Relaxed structures: Fm-3m RbF(100) on Pbam Ca2SnO4(010)

6 cells of RbF(100) on 5 of Ca2SnO4(010), with [001] along [100]; the film is strained by +2.9% and −2.5% in the plane and +0.3% along its normal. The learned potential PET-MAD placed the film on the substrate, for up to three pairs of terminations. DFT then relaxed up to 6 Å on each side of the interface, with the rest of the substrate held and the rest of the film rigid, and the same atoms of each slab alone.

The interface (40 Ca, 42 F, 80 O, 42 Rb and 20 Sn atoms), relaxed in r2SCAN+rVV10:
224
Lattice="0 5.7479 0 -16.3396 0 0 0 0 50.4" pbc="T T F"
O -14.708 3.879 6.656
O -11.44 3.879 6.656
O -8.172 3.879 6.656
O -4.905 3.879 6.656
O -1.637 3.879 6.656
Ca -13.074 5.237 6.892
Ca -9.806 5.237 6.892
Ca -6.538 5.237 6.892
Ca -3.27 5.237 6.892
Ca -0.002 5.237 6.892
O -13.072 1.515 7.961
O -9.804 1.515 7.961
O -6.536 1.515 7.961
O -3.268 1.515 7.961
O 0 1.515 7.961
Sn -14.706 2.851 8.391
Sn -11.438 2.851 8.391
Sn -8.17 2.851 8.391
Sn -4.902 2.851 8.391
Sn -1.634 2.851 8.391
O -13.072 4.139 8.971
O -9.804 4.139 8.971
O -6.537 4.139 8.971
O -3.268 4.139 8.971
O -0.001 4.139 8.971
Ca -13.071 0.41 10.213
Ca -9.803 0.41 10.213
Ca -6.535 0.41 10.213
Ca -3.267 0.41 10.213
Ca 0.001 0.41 10.213
O -14.706 2.075 10.273
O -11.438 2.075 10.273
O -8.17 2.075 10.273
O -4.902 2.075 10.273
O -1.634 2.075 10.273
O -14.707 4.96 11.39
O -11.439 4.96 11.39
O -8.171 4.96 11.39
O -4.903 4.96 11.39
O -1.635 4.96 11.39
Ca -13.072 3.277 11.486
Ca -9.804 3.277 11.486
Ca -6.536 3.277 11.486
Ca -3.268 3.277 11.486
Ca 0 3.277 11.486
O -13.072 1.305 12.77
O -9.804 1.305 12.77
O -6.536 1.305 12.77
O -3.268 1.305 12.77
O 0 1.305 12.77
Sn -14.706 0 13.245
Sn -11.438 0 13.245
Sn -8.17 0 13.245
Sn -4.902 0 13.245
Sn -1.634 0 13.245
O -13.072 4.443 13.72
O -9.804 4.443 13.72
O -6.536 4.443 13.72
O -3.268 4.443 13.72
O 0 4.443 13.72
Ca -13.072 2.471 15.004
Ca -9.804 2.471 15.004
Ca -6.536 2.471 15.004
Ca -3.268 2.471 15.004
Ca 0 2.471 15.004
O -14.706 0.786 15.115
O -11.438 0.786 15.115
O -8.17 0.786 15.115
O -4.902 0.786 15.115
O -1.634 0.786 15.115
O -14.706 3.66 16.215
O -11.438 3.66 16.215
O -8.17 3.66 16.215
O -4.902 3.66 16.215
O -1.634 3.66 16.215
Ca -13.072 5.345 16.326
Ca -9.804 5.345 16.326
Ca -6.536 5.345 16.326
Ca -3.268 5.345 16.326
Ca 0 5.345 16.326
O -13.072 1.569 17.61
O -9.804 1.569 17.61
O -6.536 1.569 17.61
O -3.268 1.569 17.61
O 0 1.569 17.61
Sn -14.706 2.874 18.085
Sn -11.438 2.874 18.085
Sn -8.17 2.874 18.085
Sn -4.902 2.874 18.085
Sn -1.634 2.874 18.085
O -13.072 4.179 18.56
O -9.804 4.179 18.56
O -6.536 4.179 18.56
O -3.268 4.179 18.56
O 0 4.179 18.56
Ca -13.072 0.408 19.837
Ca -9.805 0.429 19.858
Ca -6.519 0.388 19.864
Ca -3.285 0.388 19.864
Ca 0.001 0.429 19.858
O -14.697 2.099 19.945
O -11.446 2.099 19.945
O -8.157 2.087 19.948
O -1.646 2.087 19.948
O -4.902 2.081 19.953
O -8.149 4.976 21.041
O -1.655 4.977 21.041
Ca -16.337 3.323 21.07
Ca -9.806 3.323 21.07
O -4.902 4.897 21.134
O -14.677 4.976 21.059
O -11.467 4.976 21.059
Ca -6.544 3.248 21.183
Ca -3.259 3.248 21.183
Ca -13.072 3.287 21.156
O -16.324 1.324 22.326
O -9.819 1.324 22.326
O -13.072 1.298 22.422
O -6.487 1.242 22.456
O -3.317 1.241 22.456
Sn -14.711 0.029 22.926
Sn -11.432 0.029 22.926
Sn -8.182 0.03 22.905
Sn -1.621 0.03 22.905
Sn -4.902 5.633 23.022
O -16.331 4.464 23.278
O -9.812 4.465 23.278
O -6.63 4.354 23.448
O -3.174 4.354 23.448
O -13.072 4.428 23.478
Ca -16.329 2.553 24.397
Ca -9.813 2.554 24.397
Ca -6.489 2.312 24.646
Ca -3.315 2.313 24.646
Ca -13.072 2.354 24.626
O -14.75 0.983 24.708
O -11.393 0.984 24.708
O -8.262 0.995 24.669
O -1.542 0.995 24.669
O -4.902 0.753 24.826
F -4.901 3.449 25.98
F -16.047 3.709 26.423
F -10.094 3.709 26.424
Rb -2.429 4.85 26.422
Rb -7.369 4.85 26.422
Rb -13.071 5.067 26.426
F -13.072 2.201 26.91
F -7.314 2.116 27.005
F -2.487 2.117 27.006
Rb -16.086 1.062 27.067
Rb -10.053 1.06 27.066
Rb -4.901 1.203 27.42
Rb -13.065 1.83 29.599
Rb -15.778 4.431 29.618
Rb -10.352 4.43 29.617
F -13.065 4.751 29.584
F -7.583 4.812 29.57
F -2.206 4.812 29.57
Rb -7.646 1.883 29.702
Rb -2.146 1.883 29.702
F -15.793 1.588 29.762
F -10.338 1.588 29.762
Rb -4.894 4.519 29.814
F -4.895 1.772 29.937
Rb -15.787 1.74 32.499
F -13.064 1.74 32.499
Rb -10.341 1.74 32.499
F -7.618 1.74 32.499
Rb -4.894 1.74 32.499
F -2.171 1.74 32.499
F -15.787 4.614 32.499
Rb -13.064 4.614 32.499
F -10.341 4.614 32.499
Rb -7.618 4.614 32.499
F -4.894 4.614 32.499
Rb -2.171 4.614 32.499
F -15.787 1.74 35.301
Rb -13.064 1.74 35.301
F -10.341 1.74 35.301
Rb -7.618 1.74 35.301
F -4.894 1.74 35.301
Rb -2.171 1.74 35.301
Rb -15.787 4.614 35.301
F -13.064 4.614 35.301
Rb -10.341 4.614 35.301
F -7.618 4.614 35.301
Rb -4.894 4.614 35.301
F -2.171 4.614 35.301
Rb -15.787 1.74 38.102
F -13.064 1.74 38.102
Rb -10.341 1.74 38.102
F -7.618 1.74 38.102
Rb -4.894 1.74 38.102
F -2.171 1.74 38.102
F -15.787 4.614 38.102
Rb -13.064 4.614 38.102
F -10.341 4.614 38.102
Rb -7.618 4.614 38.102
F -4.894 4.614 38.102
Rb -2.171 4.614 38.102
F -15.785 1.741 40.931
Rb -13.055 1.749 40.9
F -10.339 1.741 40.931
Rb -7.609 1.749 40.9
F -4.892 1.741 40.931
Rb -2.162 1.749 40.9
Rb -15.779 4.622 40.9
F -13.062 4.615 40.931
Rb -10.332 4.622 40.9
F -7.616 4.615 40.931
Rb -4.886 4.622 40.9
F -2.169 4.615 40.931
Rb -15.789 1.74 43.709
F -13.066 1.737 43.654
Rb -10.342 1.74 43.709
F -7.62 1.737 43.654
Rb -4.896 1.74 43.709
F -2.173 1.737 43.654
F -15.789 4.611 43.654
Rb -13.065 4.614 43.709
F -10.343 4.611 43.654
Rb -7.619 4.614 43.709
F -4.896 4.611 43.654
Rb -2.172 4.614 43.709

The strained slab of Fm-3m RbF(100) alone (42 F and 42 Rb atoms), relaxed in r2SCAN+rVV10:
84
Lattice="0 5.7479 0 -16.3396 0 0 0 0 30.24" pbc="T T F"
Rb -15.781 1.772 6.711
Rb -10.334 1.772 6.711
Rb -4.888 1.772 6.711
Rb -13.058 4.646 6.711
Rb -7.611 4.646 6.711
Rb -2.165 4.646 6.711
F -13.058 1.772 6.766
F -7.612 1.772 6.766
F -2.165 1.772 6.766
F -15.782 4.646 6.766
F -10.335 4.646 6.766
F -4.888 4.646 6.766
F -15.781 1.772 9.494
Rb -13.057 1.772 9.525
F -10.335 1.772 9.494
Rb -7.61 1.772 9.525
F -4.888 1.772 9.494
Rb -2.163 1.772 9.525
Rb -15.78 4.646 9.525
F -13.058 4.646 9.494
Rb -10.333 4.646 9.525
F -7.612 4.646 9.494
Rb -4.887 4.646 9.525
F -2.165 4.646 9.494
Rb -15.779 1.771 12.32
F -13.056 1.771 12.32
Rb -10.332 1.771 12.32
F -7.609 1.771 12.32
Rb -4.886 1.771 12.32
F -2.163 1.771 12.32
F -15.779 4.645 12.32
Rb -13.056 4.645 12.32
F -10.332 4.645 12.32
Rb -7.609 4.645 12.32
F -4.886 4.645 12.32
Rb -2.163 4.645 12.32
F -15.779 1.771 15.122
Rb -13.056 1.771 15.122
F -10.332 1.771 15.122
Rb -7.609 1.771 15.122
F -4.886 1.771 15.122
Rb -2.163 1.771 15.122
Rb -15.779 4.645 15.122
F -13.056 4.645 15.122
Rb -10.332 4.645 15.122
F -7.609 4.645 15.122
Rb -4.886 4.645 15.122
F -2.163 4.645 15.122
Rb -15.779 1.771 17.923
F -13.056 1.771 17.923
Rb -10.332 1.771 17.923
F -7.609 1.771 17.923
Rb -4.886 1.771 17.923
F -2.163 1.771 17.923
F -15.779 4.645 17.923
Rb -13.056 4.645 17.923
F -10.332 4.645 17.923
Rb -7.609 4.645 17.923
F -4.886 4.645 17.923
Rb -2.163 4.645 17.923
Rb -13.047 1.78 20.721
Rb -7.6 1.78 20.721
Rb -2.154 1.78 20.721
Rb -15.77 4.654 20.721
Rb -10.324 4.654 20.721
Rb -4.877 4.654 20.721
F -15.777 1.772 20.752
F -10.33 1.772 20.752
F -4.884 1.772 20.752
F -13.054 4.646 20.752
F -7.607 4.646 20.752
F -2.16 4.646 20.752
Rb -15.78 1.772 23.529
F -13.058 1.769 23.474
Rb -10.334 1.772 23.529
F -7.611 1.769 23.474
Rb -4.887 1.772 23.529
F -2.164 1.769 23.474
F -15.781 4.643 23.474
Rb -13.057 4.646 23.529
F -10.334 4.643 23.474
Rb -7.61 4.646 23.529
F -4.888 4.643 23.474
Rb -2.164 4.646 23.529

The interface (40 Ca, 42 F, 80 O, 42 Rb and 20 Sn atoms), relaxed in r2SCAN+rVV10:
224
Lattice="0 5.7479 0 -16.3396 0 0 0 0 50.4" pbc="T T F"
O -13.072 1.084 6.64
O -9.804 1.084 6.64
O -6.536 1.084 6.64
O -3.268 1.084 6.64
O 0 1.084 6.64
Sn -14.707 5.712 7.251
Sn -11.439 5.712 7.251
Sn -8.171 5.712 7.251
Sn -4.903 5.712 7.251
Sn -1.635 5.712 7.251
O -13.072 4.421 7.619
O -9.804 4.421 7.619
O -6.536 4.421 7.619
O -3.268 4.421 7.619
O 0 4.421 7.619
Ca -13.072 2.467 8.821
Ca -9.804 2.467 8.821
Ca -6.536 2.467 8.821
Ca -3.268 2.467 8.821
Ca 0 2.467 8.821
O -14.707 0.795 9.076
O -11.439 0.795 9.076
O -8.171 0.795 9.076
O -4.904 0.795 9.076
O -1.635 0.795 9.076
O -14.708 3.655 10.088
O -11.44 3.655 10.088
O -8.172 3.655 10.088
O -4.904 3.655 10.088
O -1.636 3.655 10.088
Ca -13.073 5.342 10.273
Ca -9.805 5.342 10.273
Ca -6.537 5.342 10.273
Ca -3.269 5.342 10.273
Ca -0.001 5.342 10.273
O -13.072 1.569 11.52
O -9.804 1.569 11.52
O -6.536 1.569 11.52
O -3.268 1.569 11.52
O 0 1.569 11.52
Sn -14.706 2.874 11.961
Sn -11.438 2.874 11.961
Sn -8.17 2.874 11.961
Sn -4.902 2.874 11.961
Sn -1.634 2.874 11.961
O -13.072 4.179 12.437
O -9.804 4.179 12.437
O -6.536 4.179 12.437
O -3.268 4.179 12.437
O 0 4.179 12.437
Ca -13.072 0.403 13.72
Ca -9.804 0.403 13.72
Ca -6.536 0.403 13.72
Ca -3.268 0.403 13.72
Ca 0 0.403 13.72
O -14.706 2.088 13.832
O -11.438 2.088 13.832
O -8.17 2.088 13.832
O -4.902 2.088 13.832
O -1.634 2.088 13.832
O -14.706 4.962 14.931
O -11.438 4.962 14.931
O -8.17 4.962 14.931
O -4.902 4.962 14.931
O -1.634 4.962 14.931
Ca -13.072 3.277 15.043
Ca -9.804 3.277 15.043
Ca -6.536 3.277 15.043
Ca -3.268 3.277 15.043
Ca 0 3.277 15.043
O -13.072 1.305 16.326
O -9.804 1.305 16.326
O -6.536 1.305 16.326
O -3.268 1.305 16.326
O 0 1.305 16.326
Sn -14.706 0 16.801
Sn -11.438 0 16.801
Sn -8.17 0 16.801
Sn -4.902 0 16.801
Sn -1.634 0 16.801
O -13.072 4.443 17.277
O -9.804 4.443 17.277
O -6.536 4.443 17.277
O -3.268 4.443 17.277
O 0 4.443 17.277
Ca -13.072 2.471 18.56
Ca -9.804 2.471 18.56
Ca -6.536 2.471 18.56
Ca -3.268 2.471 18.56
Ca 0 2.471 18.56
O -14.706 0.786 18.672
O -11.438 0.786 18.672
O -8.17 0.786 18.672
O -4.902 0.786 18.672
O -1.634 0.786 18.672
O -14.705 3.654 19.755
O -11.43 3.655 19.766
O -8.174 3.655 19.752
O -4.894 3.654 19.753
O -1.641 3.654 19.765
Ca -6.535 5.335 19.847
Ca -13.069 5.342 19.87
Ca -9.808 5.345 19.885
Ca -3.263 5.344 19.886
Ca 0 5.34 19.866
O -6.533 1.577 21.128
O -0.006 1.579 21.15
O -13.06 1.58 21.155
O -9.809 1.576 21.187
O -3.26 1.572 21.19
Sn -14.702 2.897 21.637
Sn -11.451 2.886 21.647
Sn -8.164 2.882 21.623
Sn -4.905 2.878 21.623
Sn -1.615 2.881 21.643
O -6.53 4.197 22.049
O -13.067 4.2 22.062
O -9.794 4.176 22.091
O -3.272 4.171 22.094
O -0.002 4.199 22.061
Ca -16.322 0.421 23.325
Ca -13.08 0.421 23.336
Ca -6.535 0.43 23.276
Ca -9.792 0.429 23.398
Ca -3.269 0.424 23.405
O -4.945 2.147 23.525
O -14.706 2.164 23.504
O -8.121 2.152 23.519
O -1.589 2.146 23.566
O -11.469 2.151 23.571
Ca -3.263 3.439 24.474
Ca -9.8 3.451 24.491
O -11.405 5.088 24.538
Ca -6.532 3.603 24.637
O -14.703 5.093 24.586
O -8.16 5.096 24.594
O -4.89 5.092 24.604
O -1.66 5.081 24.555
Ca -16.31 3.547 24.698
Ca -13.086 3.534 24.704
F -14.617 2.342 26.393
F -3.547 2.141 26.493
F -9.405 2.178 26.491
Rb -6.395 1.007 26.591
Rb -11.953 1.146 26.677
Rb -0.955 1.141 26.658
F -6.489 3.812 26.973
F -12.152 3.883 27.042
F -0.777 3.879 27.034
Rb -9.276 4.844 27.112
Rb -3.587 4.816 27.097
Rb -14.631 4.896 27.277
F -6.405 1.245 29.53
F -11.857 1.263 29.6
F -0.96 1.255 29.583
Rb -9.132 1.595 29.628
Rb -3.687 1.581 29.637
Rb -14.576 1.618 29.687
Rb -11.858 4.191 29.712
Rb -6.415 4.176 29.669
Rb -0.967 4.185 29.72
F -9.128 4.435 29.775
F -3.694 4.428 29.765
F -14.584 4.413 29.877
F -14.579 1.434 32.488
Rb -11.856 1.434 32.488
F -9.133 1.434 32.488
Rb -6.41 1.434 32.488
F -3.686 1.434 32.488
Rb -0.963 1.434 32.488
Rb -14.579 4.308 32.488
F -11.856 4.308 32.488
Rb -9.133 4.308 32.488
F -6.41 4.308 32.488
Rb -3.686 4.308 32.488
F -0.963 4.308 32.488
Rb -14.579 1.434 35.289
F -11.856 1.434 35.289
Rb -9.133 1.434 35.289
F -6.41 1.434 35.289
Rb -3.686 1.434 35.289
F -0.963 1.434 35.289
F -14.579 4.308 35.289
Rb -11.856 4.308 35.289
F -9.133 4.308 35.289
Rb -6.41 4.308 35.289
F -3.686 4.308 35.289
Rb -0.963 4.308 35.289
F -14.579 1.434 38.09
Rb -11.856 1.434 38.09
F -9.133 1.434 38.09
Rb -6.41 1.434 38.09
F -3.686 1.434 38.09
Rb -0.963 1.434 38.09
Rb -14.579 4.308 38.09
F -11.856 4.308 38.09
Rb -9.133 4.308 38.09
F -6.41 4.308 38.09
Rb -3.686 4.308 38.09
F -0.963 4.308 38.09
Rb -14.57 1.443 40.889
F -11.854 1.435 40.919
Rb -9.124 1.443 40.889
F -6.407 1.435 40.919
Rb -3.677 1.443 40.889
F -0.961 1.435 40.919
F -14.577 4.309 40.919
Rb -11.847 4.317 40.889
F -9.131 4.309 40.919
Rb -6.401 4.317 40.889
F -3.684 4.309 40.919
Rb -0.954 4.317 40.889
F -14.581 1.431 43.642
F -9.135 1.431 43.642
F -3.688 1.431 43.642
F -11.858 4.305 43.642
F -6.411 4.305 43.642
F -0.965 4.305 43.642
Rb -11.857 1.434 43.697
Rb -6.411 1.434 43.697
Rb -0.964 1.434 43.697
Rb -14.581 4.308 43.697
Rb -9.134 4.308 43.697
Rb -3.687 4.308 43.697

The interface (40 Ca, 42 F, 80 O, 42 Rb and 20 Sn atoms), relaxed in r2SCAN+rVV10:
224
Lattice="0 5.7479 0 -16.3396 0 0 0 0 50.4" pbc="T T F"
O -14.706 0.706 6.5
O -11.438 0.706 6.5
O -8.17 0.706 6.5
O -4.902 0.706 6.5
O -1.634 0.706 6.5
Ca -13.071 2.175 6.503
Ca -9.803 2.175 6.503
Ca -6.535 2.175 6.503
Ca -3.267 2.175 6.503
Ca 0.001 2.175 6.503
O -14.706 3.589 7.479
O -11.438 3.589 7.479
O -8.17 3.589 7.479
O -4.902 3.589 7.479
O -1.634 3.589 7.479
Ca -13.071 5.294 7.628
Ca -9.803 5.294 7.628
Ca -6.535 5.294 7.628
Ca -3.267 5.294 7.628
Ca 0.001 5.294 7.628
O -13.072 1.556 8.948
O -9.804 1.556 8.948
O -6.537 1.556 8.948
O -3.269 1.556 8.948
O -0.001 1.556 8.948
Sn -14.706 2.86 9.384
Sn -11.438 2.86 9.384
Sn -8.17 2.86 9.384
Sn -4.902 2.86 9.384
Sn -1.634 2.86 9.384
O -13.072 4.165 9.858
O -9.804 4.165 9.858
O -6.536 4.165 9.858
O -3.268 4.165 9.858
O 0 4.165 9.858
Ca -13.072 0.403 11.141
Ca -9.804 0.403 11.141
Ca -6.536 0.403 11.141
Ca -3.268 0.403 11.141
Ca 0 0.403 11.141
O -14.706 2.088 11.253
O -11.438 2.088 11.253
O -8.17 2.088 11.253
O -4.902 2.088 11.253
O -1.634 2.088 11.253
O -14.706 4.962 12.352
O -11.438 4.962 12.352
O -8.17 4.962 12.352
O -4.902 4.962 12.352
O -1.634 4.962 12.352
Ca -13.072 3.277 12.464
Ca -9.804 3.277 12.464
Ca -6.536 3.277 12.464
Ca -3.268 3.277 12.464
Ca 0 3.277 12.464
O -13.072 1.305 13.747
O -9.804 1.305 13.747
O -6.536 1.305 13.747
O -3.268 1.305 13.747
O 0 1.305 13.747
Sn -14.706 0 14.223
Sn -11.438 0 14.223
Sn -8.17 0 14.223
Sn -4.902 0 14.223
Sn -1.634 0 14.223
O -13.072 4.443 14.698
O -9.804 4.443 14.698
O -6.536 4.443 14.698
O -3.268 4.443 14.698
O 0 4.443 14.698
Ca -13.072 2.471 15.981
Ca -9.804 2.471 15.981
Ca -6.536 2.471 15.981
Ca -3.268 2.471 15.981
Ca 0 2.471 15.981
O -14.706 0.786 16.093
O -11.438 0.786 16.093
O -8.17 0.786 16.093
O -4.902 0.786 16.093
O -1.634 0.786 16.093
O -14.706 3.66 17.192
O -11.438 3.66 17.192
O -8.17 3.66 17.192
O -4.902 3.66 17.192
O -1.634 3.66 17.192
Ca -13.072 5.345 17.304
Ca -9.804 5.345 17.304
Ca -6.536 5.345 17.304
Ca -3.268 5.345 17.304
Ca 0 5.345 17.304
O -13.072 1.569 18.588
O -9.804 1.569 18.588
O -6.536 1.569 18.588
O -3.268 1.569 18.588
O 0 1.569 18.588
Sn -14.706 2.874 19.063
Sn -11.438 2.874 19.063
Sn -8.17 2.874 19.063
Sn -4.902 2.874 19.063
Sn -1.634 2.874 19.063
O -16.33 4.178 19.508
O -13.073 4.182 19.51
O -9.803 4.173 19.503
O -6.535 4.182 19.51
O -3.278 4.178 19.507
Ca -9.804 0.396 20.723
Ca -16.317 0.407 20.759
Ca -13.085 0.403 20.783
Ca -6.522 0.403 20.781
Ca -3.291 0.407 20.758
O -14.699 2.105 20.943
O -11.436 2.088 20.939
O -8.171 2.087 20.939
O -4.909 2.105 20.943
O -1.635 2.086 20.933
O -11.43 4.954 21.924
O -8.176 4.954 21.922
O -1.636 4.953 21.859
O -14.698 4.974 22.034
O -4.91 4.974 22.034
Ca -13.074 3.279 22.223
Ca -9.804 3.264 22.175
Ca -6.533 3.279 22.222
Ca -3.269 3.283 22.189
Ca 0.001 3.283 22.187
O -13.051 1.315 23.433
O -6.555 1.316 23.44
O -3.258 1.319 23.407
O -0.012 1.317 23.4
O -9.803 1.323 23.46
Sn -11.433 0.021 23.744
Sn -8.174 0.02 23.742
Sn -1.634 0.032 23.662
Sn -14.715 0.056 23.899
Sn -4.893 0.055 23.899
O -9.803 4.592 24.295
O -3.199 4.596 24.316
O -0.072 4.595 24.312
O -13.025 4.623 24.388
O -6.582 4.621 24.386
F -14.887 0.529 25.901
F -4.734 0.516 25.913
Rb -15.196 3.156 26.479
Rb -4.492 3.156 26.456
Rb -9.839 3.092 26.77
Rb -1.705 5.724 27.038
F -9.831 0.298 27.091
Rb -12.472 0.074 27.196
Rb -7.188 0.078 27.191
F -1.677 2.779 27.196
F -12.604 2.904 27.301
F -7.073 2.904 27.295
F -1.677 0.155 29.757
Rb -1.676 3.047 29.85
F -15.311 3.2 29.822
F -4.381 3.201 29.825
F -12.619 0.205 29.925
F -7.07 0.205 29.921
Rb -15.288 0.297 29.924
Rb -9.844 0.286 29.857
Rb -4.402 0.3 29.929
Rb -12.555 3.088 29.913
Rb -7.137 3.087 29.91
F -9.845 3.174 29.875
F -15.29 0.247 32.676
Rb -12.567 0.247 32.676
F -9.844 0.247 32.676
Rb -7.12 0.247 32.676
F -4.397 0.247 32.676
Rb -1.674 0.247 32.676
Rb -15.29 3.121 32.676
F -12.567 3.121 32.676
Rb -9.844 3.121 32.676
F -7.12 3.121 32.676
Rb -4.397 3.121 32.676
F -1.674 3.121 32.676
Rb -15.29 0.247 35.477
F -12.567 0.247 35.477
Rb -9.844 0.247 35.477
F -7.12 0.247 35.477
Rb -4.397 0.247 35.477
F -1.674 0.247 35.477
F -15.29 3.121 35.477
Rb -12.567 3.121 35.477
F -9.844 3.121 35.477
Rb -7.12 3.121 35.477
F -4.397 3.121 35.477
Rb -1.674 3.121 35.477
F -15.29 0.247 38.278
Rb -12.567 0.247 38.278
F -9.844 0.247 38.278
Rb -7.12 0.247 38.278
F -4.397 0.247 38.278
Rb -1.674 0.247 38.278
Rb -15.29 3.121 38.278
F -12.567 3.121 38.278
Rb -9.844 3.121 38.278
F -7.12 3.121 38.278
Rb -4.397 3.121 38.278
F -1.674 3.121 38.278
F -12.565 0.248 41.107
F -7.118 0.248 41.107
F -1.672 0.248 41.107
Rb -15.281 0.256 41.077
Rb -9.835 0.256 41.077
Rb -4.388 0.256 41.077
F -15.288 3.122 41.107
Rb -12.558 3.13 41.077
F -9.842 3.122 41.107
Rb -7.112 3.13 41.077
F -4.395 3.122 41.107
Rb -1.665 3.13 41.077
F -15.292 0.244 43.83
F -9.846 0.244 43.83
F -4.399 0.244 43.83
F -12.569 3.118 43.83
F -7.122 3.118 43.83
F -1.676 3.118 43.83
Rb -12.568 0.247 43.885
Rb -7.122 0.247 43.885
Rb -1.675 0.247 43.885
Rb -15.291 3.122 43.885
Rb -9.845 3.122 43.885
Rb -4.398 3.122 43.885
